Relaxed structures: P63/mmc Mg(0001) on I4/mcm Zr2Ni(101)

12 cells of Mg(0001) on 4 of Zr2Ni(101), with [11-20] along [010]; the film is strained by +2.7% and +1.8% in the plane and −1.0% along its normal. The learned potential PET-MAD placed the film on the substrate, for up to three pairs of terminations. DFT then relaxed up to 6 Å on each side of the interface, with the rest of the substrate held and the rest of the film rigid, and the same atoms of each slab alone.

The interface (Mg60Ni24Zr48), relaxed in r2SCAN+rVV10:
132
Lattice="-3.9563 5.0951 0 -13.1236 -10.1902 0 0 0 38.4" pbc="T T F"
Zr -13.728 -5.326 7.674
Zr -8.469 -5.326 7.674
Zr -7.166 -0.231 7.674
Zr -1.907 -0.231 7.674
Ni -16.413 -4.69 7.993
Ni -11.154 -4.69 7.993
Ni -9.851 0.405 7.993
Ni -4.593 0.405 7.993
Zr -11.188 -7.354 8.281
Zr -9.886 -2.259 8.281
Zr -4.627 -2.259 8.281
Zr -3.324 2.836 8.281
Zr -13.899 -8.035 9.575
Zr -12.596 -2.94 9.575
Zr -7.337 -2.94 9.575
Zr -6.034 2.155 9.575
Ni -12.597 -5.694 9.905
Ni -7.338 -5.694 9.905
Ni -6.035 -0.599 9.905
Ni -0.776 -0.599 9.905
Zr -15.19 -4.949 10.246
Zr -9.931 -4.949 10.246
Zr -8.629 0.146 10.246
Zr -3.369 0.146 10.246
Zr -11.206 -7.37 11.598
Zr -9.903 -2.275 11.598
Zr -4.644 -2.275 11.598
Zr -3.341 2.82 11.598
Ni -13.845 -6.664 11.971
Ni -8.586 -6.664 11.971
Ni -7.283 -1.569 11.971
Ni -2.024 -1.569 11.971
Zr -12.505 -4.294 12.313
Zr -7.246 -4.294 12.313
Zr -5.943 0.801 12.313
Zr -0.684 0.801 12.313
Zr -15.174 -4.893 13.618
Zr -9.896 -4.91 13.605
Zr -8.585 0.156 13.627
Zr -3.33 0.17 13.642
Ni -9.877 -7.615 13.973
Ni -8.531 -2.571 14.001
Ni -7.229 2.523 14.006
Ni -2.015 2.56 13.996
Zr -12.52 -6.861 14.333
Zr -11.164 -1.899 14.331
Zr -5.878 -1.868 14.345
Zr -4.616 3.269 14.354
Zr -7.12 -4.324 15.632
Zr -12.492 -4.242 15.67
Zr -5.876 0.798 15.697
Zr -0.712 0.877 15.69
Ni -11.263 -8.554 15.945
Ni -9.769 -3.592 16.06
Ni -8.468 1.504 16.054
Ni -3.296 1.568 16.073
Zr -9.785 -6.269 16.325
Zr -15.164 -6.209 16.366
Zr -8.444 -1.273 16.358
Zr -3.245 -1.195 16.395
Zr -12.589 -6.697 17.687
Zr -5.868 -1.919 17.728
Zr -4.662 3.309 17.732
Zr -11.157 -2.129 17.784
Ni -9.749 0.407 18.032
Ni -12.642 -9.463 18.119
Ni -11.028 -4.594 18.114
Zr -14.122 -3.695 18.114
Ni -4.609 0.54 18.153
Zr -8.339 -4.203 18.28
Zr -7.236 1.163 18.328
Zr -2.103 1.294 18.35
Mg -8.493 -1.34 19.608
Mg -15.078 -6.13 19.705
Mg -10.061 -6.393 19.823
Mg -3.251 -1.293 19.823
Mg -12.505 -7.934 20.454
Mg -12.494 -4.482 20.454
Mg -5.782 -3.535 20.455
Mg -4.376 1.95 20.464
Mg -5.872 -0.523 20.596
Mg -0.678 -0.243 20.614
Mg -11.33 -1 20.715
Mg -9.763 -3.653 20.77
Mg -14.453 -3.498 22.775
Mg -15.678 -6.488 22.86
Mg -7.933 -2.547 22.875
Mg -12.45 -6.048 23.043
Mg -3.648 0.654 23.01
Mg -5.663 3.268 23.034
Mg -9.308 -5.563 23.071
Mg -4.856 -2.148 23.055
Mg -6.922 0.46 23.09
Mg -13.648 -8.949 23.167
Mg -11.328 -3.01 23.151
Mg -9.985 -0.059 23.156
Mg -13.913 -7.146 25.626
Mg -10.737 -6.721 25.626
Mg -15.891 -4.598 25.626
Mg -12.715 -4.173 25.626
Mg -9.539 -3.749 25.626
Mg -6.362 -3.324 25.626
Mg -11.517 -1.201 25.626
Mg -8.34 -0.777 25.626
Mg -5.164 -0.352 25.626
Mg -1.988 0.073 25.626
Mg -7.142 2.195 25.626
Mg -3.966 2.62 25.626
Mg -13.652 -8.991 28.215
Mg -15.63 -6.443 28.215
Mg -12.454 -6.019 28.215
Mg -9.277 -5.594 28.215
Mg -14.432 -3.471 28.215
Mg -11.256 -3.047 28.215
Mg -8.079 -2.622 28.215
Mg -4.903 -2.197 28.215
Mg -10.057 -0.074 28.215
Mg -6.881 0.35 28.215
Mg -3.705 0.775 28.215
Mg -5.683 3.322 28.215
Mg -13.912 -7.147 30.804
Mg -10.736 -6.722 30.804
Mg -15.89 -4.599 30.804
Mg -12.714 -4.175 30.804
Mg -9.537 -3.75 30.804
Mg -6.361 -3.326 30.804
Mg -11.515 -1.203 30.804
Mg -8.339 -0.778 30.804
Mg -5.163 -0.353 30.804
Mg -1.986 0.071 30.804
Mg -7.141 2.194 30.804
Mg -3.965 2.619 30.804

The strained slab of P63/mmc Mg(0001) alone (Mg60), relaxed in r2SCAN+rVV10:
60
Lattice="-3.9563 5.0951 0 -13.1236 -10.1902 0 0 0 24" pbc="T T F"
Mg -13.901 -7.128 6.837
Mg -10.726 -6.703 6.835
Mg -15.877 -4.581 6.837
Mg -12.702 -4.154 6.839
Mg -9.525 -3.733 6.836
Mg -6.35 -3.311 6.835
Mg -11.503 -1.188 6.838
Mg -8.326 -0.761 6.836
Mg -5.149 -0.337 6.837
Mg -1.975 0.089 6.839
Mg -7.127 2.21 6.835
Mg -3.954 2.637 6.841
Mg -13.632 -8.959 9.421
Mg -15.608 -6.409 9.422
Mg -12.431 -5.986 9.421
Mg -9.254 -5.566 9.42
Mg -14.41 -3.437 9.421
Mg -11.229 -3.015 9.422
Mg -8.055 -2.594 9.421
Mg -4.882 -2.169 9.419
Mg -10.034 -0.047 9.421
Mg -6.859 0.38 9.422
Mg -3.685 0.808 9.422
Mg -5.664 3.354 9.421
Mg -13.899 -7.129 11.986
Mg -10.723 -6.704 11.986
Mg -15.877 -4.582 11.986
Mg -12.701 -4.157 11.986
Mg -9.524 -3.732 11.986
Mg -6.348 -3.308 11.986
Mg -11.502 -1.185 11.986
Mg -8.326 -0.76 11.986
Mg -5.15 -0.336 11.986
Mg -1.974 0.089 11.986
Mg -7.128 2.212 11.986
Mg -3.952 2.637 11.986
Mg -13.638 -8.974 14.575
Mg -15.616 -6.427 14.575
Mg -12.44 -6.002 14.575
Mg -9.263 -5.577 14.575
Mg -14.418 -3.455 14.575
Mg -11.242 -3.03 14.575
Mg -8.065 -2.605 14.575
Mg -4.889 -2.181 14.575
Mg -10.043 -0.058 14.575
Mg -6.867 0.367 14.575
Mg -3.691 0.791 14.575
Mg -5.669 3.339 14.575
Mg -13.898 -7.13 17.165
Mg -10.721 -6.706 17.165
Mg -15.876 -4.583 17.165
Mg -12.7 -4.158 17.165
Mg -9.523 -3.734 17.165
Mg -6.347 -3.309 17.165
Mg -11.501 -1.186 17.165
Mg -8.325 -0.761 17.165
Mg -5.149 -0.337 17.165
Mg -1.972 0.088 17.165
Mg -7.127 2.211 17.165
Mg -3.95 2.635 17.165
